Relaxed structures: Pbcn V2C(010) on Fm-3m Cu(111)

1 cell of V2C(010) on 4 of Cu(111), with [100] along [1-21]; the film is strained by +1.0% and −2.9% in the plane and +0.9% along its normal. The learned potential PET-MAD placed the film on the substrate, for up to three pairs of terminations. DFT then relaxed up to 6 Å on each side of the interface, with the rest of the substrate held and the rest of the film rigid, and the same atoms of each slab alone.

The interface (10 C, 24 Cu and 20 V atoms), relaxed in r2SCAN+rVV10:
54
Lattice="0 4.3716 0 -5.0479 0 0 0 0 38.4" pbc="T T F"
Cu -3.785 0.724 6.638
Cu -1.261 0.724 6.638
Cu -5.047 2.909 6.638
Cu -2.523 2.909 6.638
Cu -2.524 1.452 8.665
Cu 0 1.452 8.665
Cu -3.786 3.638 8.665
Cu -1.262 3.638 8.665
Cu -5.043 0.002 10.698
Cu -2.519 0.002 10.698
Cu -3.781 2.188 10.698
Cu -1.257 2.188 10.698
Cu -1.274 0.756 12.737
Cu -5.031 2.944 12.725
Cu -3.765 0.714 12.764
Cu -2.533 2.898 12.772
Cu -5.028 1.502 14.687
Cu -1.264 3.684 14.709
Cu -2.573 1.402 14.938
Cu -3.735 3.593 14.901
Cu -0.023 0.163 16.642
Cu -1.176 2.32 16.643
Cu -2.409 0.141 17.372
Cu -3.835 2.284 17.375
C -3.107 3.388 18.911
V -4.725 0.164 18.978
V -1.488 2.234 18.978
V -2.203 0.182 20.245
V -4.012 2.217 20.245
C -0.584 3.385 20.299
V -4.758 0.064 21.808
C -3.108 1.199 21.762
V -1.459 2.335 21.807
V -2.234 0.067 23.147
V -3.983 2.332 23.146
C -0.584 1.199 23.201
V -4.738 0.144 24.688
V -1.478 2.255 24.688
C -3.108 3.385 24.652
V -2.213 0.142 26.049
V -4.003 2.254 26.046
C -0.585 3.385 26.085
C -3.109 1.198 27.528
V -4.744 0.066 27.575
V -1.474 2.33 27.576
V -2.216 0.054 28.917
V -4.002 2.34 28.921
C -0.585 1.196 28.955
C -3.107 3.381 30.416
V -4.717 0.206 30.482
V -1.498 2.185 30.483
V -2.155 0.109 31.728
V -4.061 2.28 31.726
C -0.584 3.382 31.834

The strained slab of Pbcn V2C(010) alone (10 C and 20 V atoms), relaxed in r2SCAN+rVV10:
30
Lattice="0 4.3716 0 -5.0479 0 0 0 0 26.88" pbc="T T F"
C -3.113 3.391 7.03
V -4.699 0.107 7.057
V -1.527 2.303 7.057
V -2.188 0.209 8.313
V -4.037 2.201 8.313
C -0.588 3.391 8.368
C -3.112 1.205 9.841
V -4.758 0.072 9.874
V -1.466 2.338 9.874
V -2.234 0.074 11.22
V -3.991 2.336 11.22
C -0.588 1.205 11.27
C -3.112 3.391 12.723
V -4.742 0.15 12.759
V -1.482 2.261 12.759
V -2.217 0.148 14.12
V -4.007 2.26 14.116
C -0.588 3.391 14.156
V -4.747 0.073 15.646
C -3.112 1.204 15.599
V -1.477 2.336 15.647
V -2.22 0.06 16.988
C -0.589 1.203 17.026
V -4.005 2.346 16.991
C -3.11 3.387 18.487
V -4.721 0.212 18.552
V -1.501 2.192 18.553
V -2.159 0.115 19.798
V -4.065 2.286 19.797
C -0.587 3.388 19.905

The interface (10 C, 24 Cu and 20 V atoms), relaxed in r2SCAN+rVV10:
54
Lattice="0 4.3716 0 -5.0479 0 0 0 0 38.4" pbc="T T F"
Cu -3.785 0.724 6.587
Cu -1.261 0.724 6.587
Cu -5.047 2.909 6.587
Cu -2.523 2.909 6.587
Cu -2.524 1.452 8.614
Cu 0 1.452 8.614
Cu -3.786 3.638 8.614
Cu -1.262 3.638 8.614
Cu -5.043 0.002 10.647
Cu -2.519 0.002 10.647
Cu -3.781 2.188 10.647
Cu -1.257 2.188 10.647
Cu -3.765 0.713 12.721
Cu -1.263 0.76 12.672
Cu -5.026 2.945 12.686
Cu -2.532 2.904 12.712
Cu -1.264 3.694 14.641
Cu -5.024 1.503 14.657
Cu -2.551 1.419 14.825
Cu -3.718 3.596 14.902
Cu -0.077 0.138 16.604
Cu -1.226 2.353 16.586
Cu -2.479 0.096 17.276
Cu -3.872 2.337 17.311
C -3.154 1.2 18.81
V -4.84 0.236 18.941
V -1.46 2.145 18.93
C -0.63 3.376 20.249
V -2.281 0.113 20.301
V -4.023 2.273 20.305
V -4.804 0.132 21.67
V -1.5 2.251 21.67
C -3.151 3.379 21.719
V -2.273 0.058 23.203
C -0.627 1.192 23.155
V -4.03 2.327 23.203
V -4.802 0.062 24.546
V -1.5 2.324 24.545
C -3.151 1.192 24.596
C -0.626 3.378 26.047
V -2.256 0.137 26.084
V -4.044 2.248 26.084
V -4.783 0.136 27.433
V -1.516 2.247 27.432
C -3.15 3.378 27.479
C -0.625 1.19 28.909
V -2.259 0.073 28.956
V -4.04 2.312 28.959
V -4.796 0.067 30.346
C -3.15 1.188 30.394
V -1.503 2.31 30.352
V -4.025 2.444 31.674
V -2.281 4.294 31.675
C -0.625 3.377 31.863

The strained slab of Pbcn V2C(010) alone (10 C and 20 V atoms), relaxed in r2SCAN+rVV10:
30
Lattice="0 4.3716 0 -5.0479 0 0 0 0 26.88" pbc="T T F"
C -3.139 1.199 6.933
V -4.759 0.255 7.086
V -1.52 2.144 7.086
C -0.616 3.385 8.35
V -2.257 0.14 8.436
V -4.022 2.259 8.436
V -4.795 0.138 9.788
V -1.483 2.261 9.788
C -3.139 3.385 9.845
V -2.26 0.067 11.325
C -0.616 1.2 11.279
V -4.018 2.332 11.325
V -4.79 0.069 12.668
C -3.139 1.199 12.718
V -1.489 2.331 12.667
V -2.244 0.144 14.206
V -4.032 2.255 14.206
C -0.615 3.385 14.169
V -4.771 0.143 15.554
V -1.504 2.254 15.554
C -3.138 3.385 15.6
C -0.613 1.197 17.031
V -2.247 0.08 17.078
V -4.028 2.319 17.081
V -4.784 0.074 18.468
C -3.138 1.195 18.516
V -1.491 2.317 18.474
V -4.013 2.451 19.796
V -2.269 4.301 19.797
C -0.613 3.384 19.985
